Relaxed structures from a DFT study of interstitial O in amorphous In-Ga-Zn oxide (In:Ga:Zn = 2:3:1)

They can include metastable forms and reference structures, such as a clean host or a free molecule. Learned potentials proposed many of the starting structures, and made any amorphous part.

A periodic cell (Ga36In24O103Zn12, charge -2), relaxed in r2SCAN:
175
Lattice="13.1329 0 0 0 13.1329 0 0 0 13.1329" pbc="T T T"
O 9.554 3.711 0.207
O 3.842 1.901 0.296
Ga 9.947 1.878 0.378
Ga 5.029 9.351 0.355
In 7.422 3.654 0.492
In 7.469 7.158 0.457
O 0.522 0.085 0.638
O 10.347 11.409 0.581
Ga 3.904 12.311 0.573
Ga 12.801 1.653 0.827
O 11.775 5.314 0.753
Ga 7.083 13.124 0.806
O 3.586 5.149 0.918
In 12.455 7.341 0.991
In 8.265 10.292 0.951
O 8.217 1.472 1.131
Zn 2.624 6.83 1.099
O 12.88 9.393 1.303
O 4.939 10.993 1.283
O 0.734 3.048 1.362
O 6.529 8.845 1.36
O 2.193 10.797 1.422
O 11.142 1.014 1.582
Ga 10.038 4.922 1.634
O 9.171 6.607 1.579
O 3.778 8.421 1.596
O 5.794 3.189 1.824
Ga 4.424 1.656 2.035
O 3.372 0.05 2.112
O 0.939 6.293 2.132
O 6.111 6.286 2.07
O 7.505 11.827 2.078
Ga 11.048 12.279 2.051
O 5.966 0.66 2.434
Zn 13.021 4.546 2.418
O 8.303 4.165 2.462
In 1.324 12.46 2.476
In 4.569 4.725 2.739
Ga 2.916 9.7 2.701
O 9.314 9.758 2.67
Zn 5.376 7.94 2.846
O 12.526 11.551 2.834
Zn 9.788 7.95 2.979
In 7.294 2.24 3.139
O 11.749 7.876 3.109
O 3.517 2.811 3.187
O 11.096 4.734 3.192
In 5.635 11.742 3.182
Ga 12.773 9.638 3.311
O 1.482 8.824 3.48
O 9.838 12.408 3.482
In 7.555 5.81 3.578
Ga 1.639 6.985 3.719
O 0.894 0.94 3.752
O 3.356 6.275 3.779
Ga 1.841 2.467 3.872
O 4.181 10.263 3.872
O 0.928 3.999 4.049
Ga 8.784 10.874 4.029
O 8.924 2.071 4.321
O 5.807 4.913 4.398
O 8.719 7.281 4.424
Ga 10.123 0.747 4.536
Zn 11.842 6.58 4.507
O 6.957 10.633 4.475
O 1.885 11.742 4.495
O 5.629 7.851 4.75
O 11.482 2.048 4.869
In 10.244 3.762 4.904
O 4.751 12.618 4.931
O 6.15 2.372 4.961
O 0.58 6.504 5.113
O 12.477 9.926 5.116
O 8.333 4.67 5.401
Ga 3.464 11.352 5.395
Ga 1.393 0.112 5.502
Ga 5.922 9.486 5.528
In 4.548 1.359 5.638
In 4.528 6.15 5.578
O 9.618 10.528 5.638
O 2.468 1.763 5.67
Ga 1.006 4.822 5.7
O 11.085 5.558 5.909
Ga 6.753 3.82 5.966
Zn 9.248 6.33 6.046
In 11.558 11.396 6.127
O 10.423 0.027 6.208
O 4.34 10.062 6.436
O 2.697 4.588 6.463
O 13.053 0.258 6.57
Zn 8.801 9.175 6.564
Ga 11.517 1.597 6.676
O 0.129 3.677 6.903
O 5.675 4.983 6.935
O 2.569 12.289 6.955
O 10.441 3.283 7.148
O 3.549 7.159 7.088
O 6.938 9.303 7.073
Zn 1.869 2.782 7.307
O 7.458 2.602 7.397
O 9.408 7.642 7.375
Ga 3.585 8.887 7.589
O 4.753 1.278 7.698
In 11.913 4.962 7.901
O 0.549 6.289 7.98
O 1.831 9.218 8.037
Zn 1.425 11.085 8.072
Ga 8.944 3.385 8.2
In 2.615 5.686 8.299
O 12.584 11.394 8.264
O 11.536 1.243 8.45
O 8.331 5.096 8.466
Ga 12.984 0.119 8.597
Ga 6.238 1.854 8.618
O 1.404 1.354 8.721
In 6.282 5.478 8.832
Ga 0.705 7.937 8.775
Ga 6.583 8.969 8.838
In 3.383 0.214 8.913
Ga 9.107 6.749 8.943
O 4.724 8.921 9.066
O 2.462 3.728 9.234
O 10.82 5.999 9.267
O 7.17 7.297 9.322
O 5.897 3.484 9.452
O 4.341 5.738 9.671
O 12.467 8.681 9.679
O 7.023 0.627 9.829
O 4.677 11.878 9.788
O 1.998 11.956 9.792
O 9.271 2.672 9.884
O 2.034 7.079 9.986
O 7.477 10.165 9.951
Ga 1.137 2.674 10.094
O 12.559 3.428 10.087
Ga 4.166 3.661 10.065
Zn 12.142 10.622 10.101
O 9.616 7.923 10.299
O 4.149 1.701 10.386
In 11.188 1.792 10.426
O 12.5 0.108 10.478
Ga 11.378 7.487 10.672
In 3.936 7.877 10.662
Ga 3.435 10.989 10.844
Ga 8.067 1.699 10.89
Ga 8.904 9.451 10.932
O 10.289 10.696 10.921
In 6.361 11.729 10.979
O 12.561 6.173 11.153
O 2.581 9.421 11.251
Ga 1.181 6.448 11.486
O 1.454 1.906 11.708
In 0.981 12.866 11.723
O 9.585 0.972 11.817
O 5.082 10.1 11.805
O 4.25 3.969 11.867
O 13.085 10.883 11.867
Ga 5.023 1.706 12.006
O 6.797 2.386 12.038
O 1.332 4.705 12.024
Zn 9.735 12.179 11.981
In 12.333 4.337 12.088
O 2.874 12.103 12.248
O 4.735 7.293 12.437
O 11.42 8.199 12.459
O 7.823 11.931 12.496
O 11.722 2.368 12.567
O 6.777 5.404 12.649
O 8.338 8.872 12.59
Ga 4.914 5.472 12.698
O 5.511 0.005 12.765
O 1.362 7.568 12.925
In 1.325 9.731 12.938
Zn 11.554 10.056 12.955
In 2.411 3.338 13.102

A periodic cell (Ga36In24O103Zn12, charge -2), relaxed in HSE06:
175
Lattice="13.1329 0 0 0 13.1329 0 0 0 13.1329" pbc="T T T"
O 9.55 3.702 0.223
O 3.881 1.95 0.288
Ga 9.94 1.871 0.378
Ga 5.023 9.362 0.361
In 7.426 3.656 0.5
In 7.477 7.16 0.47
O 0.517 0.085 0.63
O 10.342 11.393 0.591
Ga 3.912 12.318 0.569
Ga 12.792 1.646 0.819
O 11.785 5.313 0.758
Ga 7.079 13.129 0.807
O 3.604 5.16 0.928
In 12.459 7.339 0.987
In 8.259 10.296 0.962
O 8.208 1.472 1.127
Zn 2.622 6.831 1.09
O 0.725 3.045 1.326
O 6.526 8.848 1.343
O 12.89 9.38 1.296
O 4.923 10.999 1.301
O 2.18 10.792 1.421
O 9.187 6.602 1.545
O 11.134 0.999 1.571
Ga 10.048 4.923 1.632
O 3.779 8.427 1.595
O 5.815 3.2 1.843
Ga 4.426 1.664 2.027
O 3.352 0.077 2.075
O 0.946 6.305 2.137
O 6.125 6.297 2.083
O 7.488 11.828 2.066
Ga 11.041 12.274 2.055
O 5.957 0.664 2.444
Zn 13.046 4.537 2.405
O 8.315 4.16 2.464
In 1.321 12.464 2.466
In 4.57 4.73 2.742
Ga 2.918 9.709 2.696
O 9.282 9.754 2.685
Zn 5.388 7.949 2.846
O 12.53 11.544 2.805
Zn 9.782 7.945 2.954
In 7.277 2.24 3.148
O 11.744 7.881 3.091
O 3.515 2.825 3.157
O 11.098 4.732 3.197
In 5.643 11.741 3.185
Ga 12.78 9.637 3.305
O 1.489 8.827 3.482
O 9.842 12.397 3.497
In 7.552 5.778 3.571
O 0.913 0.939 3.748
Ga 1.648 6.991 3.722
O 3.361 6.279 3.798
Ga 1.87 2.454 3.882
O 4.184 10.271 3.866
O 0.942 3.977 4.041
Ga 8.795 10.863 4.058
O 8.9 2.055 4.32
O 5.8 4.923 4.394
Zn 11.846 6.528 4.447
O 8.714 7.243 4.377
O 6.965 10.656 4.493
O 1.895 11.751 4.481
Ga 10.099 0.741 4.552
O 5.641 7.884 4.757
O 11.447 2.046 4.874
In 10.222 3.756 4.902
O 4.756 12.61 4.928
O 6.126 2.386 4.972
O 0.572 6.479 5.088
O 12.476 9.961 5.1
O 8.328 4.659 5.406
Ga 3.463 11.351 5.387
Ga 1.401 0.11 5.498
Ga 5.925 9.512 5.543
In 4.566 6.191 5.567
In 4.569 1.328 5.668
O 2.495 1.75 5.663
Ga 1.015 4.808 5.682
O 9.627 10.53 5.668
O 11.062 5.56 5.884
Ga 6.75 3.821 5.977
Zn 9.244 6.356 6.015
In 11.564 11.401 6.136
O 10.431 0.022 6.214
O 4.324 10.051 6.429
O 2.677 4.56 6.484
O 13.061 0.271 6.564
Zn 8.791 9.227 6.645
Ga 11.51 1.6 6.678
O 0.11 3.69 6.888
O 5.701 5.024 6.92
O 2.571 12.285 6.942
O 10.43 3.285 7.143
O 3.538 7.151 7.068
O 6.921 9.351 7.103
Zn 1.851 2.781 7.3
O 7.45 2.612 7.412
O 9.355 7.64 7.374
Ga 3.579 8.873 7.584
O 4.769 1.243 7.713
In 11.902 5.003 7.834
O 0.554 6.299 7.961
O 1.832 9.21 8.041
Zn 1.44 11.084 8.073
Ga 8.946 3.384 8.209
In 2.603 5.681 8.283
O 12.595 11.405 8.259
O 11.547 1.25 8.45
O 8.324 5.08 8.527
Ga 12.992 0.13 8.589
Ga 6.237 1.857 8.634
O 1.42 1.352 8.716
In 6.273 5.48 8.827
Ga 0.7 7.934 8.768
In 3.396 0.208 8.931
Ga 9.103 6.738 8.943
Ga 6.564 8.964 8.857
O 4.705 8.905 9.071
O 10.836 6.02 9.217
O 2.45 3.737 9.251
O 7.154 7.292 9.309
O 5.865 3.496 9.43
O 4.325 5.754 9.637
O 12.46 8.669 9.672
O 7.027 0.64 9.84
O 4.691 11.882 9.808
O 2.024 11.953 9.79
O 9.285 2.652 9.882
O 2.008 7.069 9.99
O 7.474 10.142 9.974
Ga 1.143 2.658 10.097
O 12.572 3.399 10.131
Ga 4.15 3.672 10.066
Zn 12.14 10.612 10.097
O 9.606 7.89 10.319
O 4.161 1.708 10.388
In 11.2 1.789 10.426
O 12.528 0.125 10.472
In 3.903 7.848 10.648
Ga 11.378 7.476 10.67
Ga 8.08 1.699 10.897
Ga 8.908 9.429 10.946
O 10.281 10.684 10.916
Ga 3.449 10.987 10.86
In 6.37 11.713 10.986
O 12.537 6.146 11.158
O 2.603 9.419 11.272
Ga 1.152 6.441 11.487
O 1.481 1.897 11.706
In 0.987 12.863 11.726
O 9.591 0.963 11.818
O 5.087 10.134 11.828
O 4.229 4.012 11.853
O 13.097 10.878 11.862
Ga 5.042 1.705 11.999
O 6.808 2.404 12.033
Zn 9.726 12.163 11.99
In 12.349 4.318 12.109
O 1.324 4.717 12.059
O 2.875 12.107 12.249
O 4.723 7.296 12.411
O 11.438 8.194 12.453
O 7.815 11.932 12.497
O 11.712 2.365 12.573
O 8.351 8.874 12.612
O 6.775 5.411 12.683
Ga 4.915 5.486 12.705
O 5.515 0.017 12.776
O 1.354 7.566 12.916
In 1.325 9.726 12.937
Zn 11.566 10.052 12.957
In 2.415 3.334 13.088
